Relaxed structures: TiMoCu

In TiMoCu, every Ti atom was replaced by Co, Nb or Hf. Each began in the structure of TiMoCu, and the atoms and the lattice relaxed within its symmetry.

TiMoCu (P4/nmm), relaxed in AM05 (VASP):
{"group": "P4/nmm", "origin": 2, "cell": {"a": 3.115, "c": 8.767}, "sites": [["Cu", "2c", 0.25, 0.25, 0.0718], ["Mo", "2c", 0.25, 0.25, 0.4136], ["Ti", "2c", 0.25, 0.25, 0.7669]]}

TiMoCu (P4/nmm), relaxed in TM (VASP):
{"group": "P4/nmm", "origin": 2, "cell": {"a": 3.128, "c": 8.825}, "sites": [["Cu", "2c", 0.25, 0.25, 0.0703], ["Mo", "2c", 0.25, 0.25, 0.4136], ["Ti", "2c", 0.25, 0.25, 0.7682]]}

CoMoCu (P4/nmm), relaxed in PBEsol (our DFT code):
{"group": "P4/nmm", "origin": 2, "cell": {"a": 3.025, "c": 8.127}, "sites": [["Co", "2c", 0.25, 0.25, 0.7522], ["Cu", "2c", 0.25, 0.25, 0.074], ["Mo", "2c", 0.25, 0.25, 0.3966]]}

CoMoCu (P4/nmm), relaxed in AM05 (VASP):
{"group": "P4/nmm", "origin": 2, "cell": {"a": 3.02, "c": 8.137}, "sites": [["Co", "2c", 0.25, 0.25, 0.7517], ["Cu", "2c", 0.25, 0.25, 0.0746], ["Mo", "2c", 0.25, 0.25, 0.397]]}

CoMoCu (P4/nmm), relaxed in HSE06 (our DFT code):
{"group": "P4/nmm", "origin": 2, "cell": {"a": 3.004, "c": 8.359}, "sites": [["Co", "2c", 0.25, 0.25, 0.7473], ["Cu", "2c", 0.25, 0.25, 0.0763], ["Mo", "2c", 0.25, 0.25, 0.397]]}

NbMoCu (P4/nmm), relaxed in PBEsol (our DFT code):
{"group": "P4/nmm", "origin": 2, "cell": {"a": 3.185, "c": 8.807}, "sites": [["Cu", "2c", 0.25, 0.25, 0.0689], ["Mo", "2c", 0.25, 0.25, 0.4133], ["Nb", "2c", 0.25, 0.25, 0.7661]]}

NbMoCu (P4/nmm), relaxed in AM05 (VASP):
{"group": "P4/nmm", "origin": 2, "cell": {"a": 3.18, "c": 8.808}, "sites": [["Cu", "2c", 0.25, 0.25, 0.0691], ["Mo", "2c", 0.25, 0.25, 0.4135], ["Nb", "2c", 0.25, 0.25, 0.7657]]}

NbMoCu (P4/nmm), relaxed in TM (VASP):
{"group": "P4/nmm", "origin": 2, "cell": {"a": 3.192, "c": 8.869}, "sites": [["Cu", "2c", 0.25, 0.25, 0.0683], ["Mo", "2c", 0.25, 0.25, 0.4135], ["Nb", "2c", 0.25, 0.25, 0.7668]]}

NbMoCu (P4/nmm), relaxed in HSE06 (our DFT code):
{"group": "P4/nmm", "origin": 2, "cell": {"a": 3.212, "c": 8.806}, "sites": [["Cu", "2c", 0.25, 0.25, 0.0691], ["Mo", "2c", 0.25, 0.25, 0.4128], ["Nb", "2c", 0.25, 0.25, 0.7642]]}

HfMoCu (P4/nmm), relaxed in AM05 (VASP):
{"group": "P4/nmm", "origin": 2, "cell": {"a": 3.21, "c": 9.158}, "sites": [["Cu", "2c", 0.25, 0.25, 0.0662], ["Hf", "2c", 0.25, 0.25, 0.767], ["Mo", "2c", 0.25, 0.25, 0.4195]]}

HfMoCu (P4/nmm), relaxed in HSE06 (our DFT code):
{"group": "P4/nmm", "origin": 2, "cell": {"a": 3.244, "c": 9.257}, "sites": [["Cu", "2c", 0.25, 0.25, 0.066], ["Hf", "2c", 0.25, 0.25, 0.765], ["Mo", "2c", 0.25, 0.25, 0.421]]}

CoMoCu (P4/nmm), held on the lattice of TiMoCu, relaxed in r2SCAN (our DFT code):
{"group": "P4/nmm", "origin": 2, "cell": {"a": 3.136, "c": 8.834}, "sites": [["Co", "2c", 0.25, 0.25, 0.7369], ["Cu", "2c", 0.25, 0.25, 0.0817], ["Mo", "2c", 0.25, 0.25, 0.4004]]}

CoMoCu (P4/nmm), held on the lattice of TiMoCu, relaxed in PBEsol (our DFT code):
{"group": "P4/nmm", "origin": 2, "cell": {"a": 3.117, "c": 8.761}, "sites": [["Co", "2c", 0.25, 0.25, 0.7378], ["Cu", "2c", 0.25, 0.25, 0.0821], ["Mo", "2c", 0.25, 0.25, 0.4004]]}

CoMoCu (P4/nmm), held on the lattice of TiMoCu, relaxed in AM05 (VASP):
{"group": "P4/nmm", "origin": 2, "cell": {"a": 3.115, "c": 8.767}, "sites": [["Co", "2c", 0.25, 0.25, 0.7366], ["Cu", "2c", 0.25, 0.25, 0.0833], ["Mo", "2c", 0.25, 0.25, 0.4013]]}

CoMoCu (P4/nmm), held on the lattice of TiMoCu, relaxed in TM (VASP):
{"group": "P4/nmm", "origin": 2, "cell": {"a": 3.128, "c": 8.825}, "sites": [["Co", "2c", 0.25, 0.25, 0.7409], ["Cu", "2c", 0.25, 0.25, 0.0789], ["Mo", "2c", 0.25, 0.25, 0.4]]}

CoMoCu (P4/nmm), held on the lattice of TiMoCu, relaxed in HSE06 (our DFT code):
{"group": "P4/nmm", "origin": 2, "cell": {"a": 3.135, "c": 8.851}, "sites": [["Co", "2c", 0.25, 0.25, 0.7306], ["Cu", "2c", 0.25, 0.25, 0.0864], ["Mo", "2c", 0.25, 0.25, 0.4028]]}
